Crystal record: ZnAu2Al (P63/mmc)

This crystal was derived from MgAu2Al (P63/mmc; itself a constructed crystal) by replacing Mg by Zn.

How was it computed?
The DFT code relaxed the cell in r2SCAN, with the DFT code's soft PAW datasets, plane waves to 500 eV, Gaussian smearing of 0.1 eV. A copy was also relaxed with the hybrid HSE06, PBEsol and the machine-learned potential PET-OMat-S.

Computing times, on virtual CPUs of a shared AMD EPYC server
Method | k-points | One run
r2SCAN | 10×10×5 | 34 s on 1 CPU
PBEsol | 10×10×5 | 30 s on 1 CPU
r2SCAN+SOC | 10×10×5 | 87 s on 1 CPU
HSE06 | 8×8×4 | 50 s on 6 CPUs
HISS+SOC | 8×8×4 | 2.1 min on 16 CPUs
PET-OMat-S | n/a | under 1 s on 1 CPU
One run is the wall time to compute the 8-atom cell from scratch, at fixed geometry with those k-points, plus any analysis of its bands, orbitals and charges, which differs between methods.

A machine-learned potential finds that this structure, once disturbed, distorts and gains at least 5 meV per atom. HSE06 tends to make a metal's bands too wide and its moments too large, so a GGA is often nearer to measurement. The density of states is a broadened average over interpolated bands, and can be 20% or more from the value at the Fermi level itself.

Where are the atoms?
data_ZnAu2Al
_symmetry_space_group_name_H-M 'P63/mmc'
_symmetry_Int_Tables_number 194
_cell_length_a 4.323
_cell_length_b 4.323
_cell_length_c 8.445
_cell_angle_alpha 90
_cell_angle_beta 90
_cell_angle_gamma 120
loop_
_atom_site_label
_atom_site_fract_x
_atom_site_fract_y
_atom_site_fract_z
Zn1 0.3333 0.6667 0.25
Al1 0 0 0
Au1 0.6667 0.3333 0.0884

What does the calculation predict?
Property | r2SCAN | HSE06 | PBEsol | PET-OMat-S
Formation energy (eV/atom) | −0.245 | −0.279 | −0.259 | −0.256
Volume per atom (Å³) | 17.09 | 17.22 | 16.84 | 17.60
Bulk modulus (GPa) | n/a | 120 | 129 | 108
Density of states at E_F (states/eV per atom) | 0.19 | 0.18 | 0.20 | n/a
Highest phonon at Γ (cm⁻¹) | n/a | 285 | 297 | 277

It has no band gap in r2SCAN. It has none in HSE06 or HISS+SOC either.

What is known of its stability?
At 0 K, PBEsol finds a vibration that is very soft or unstable.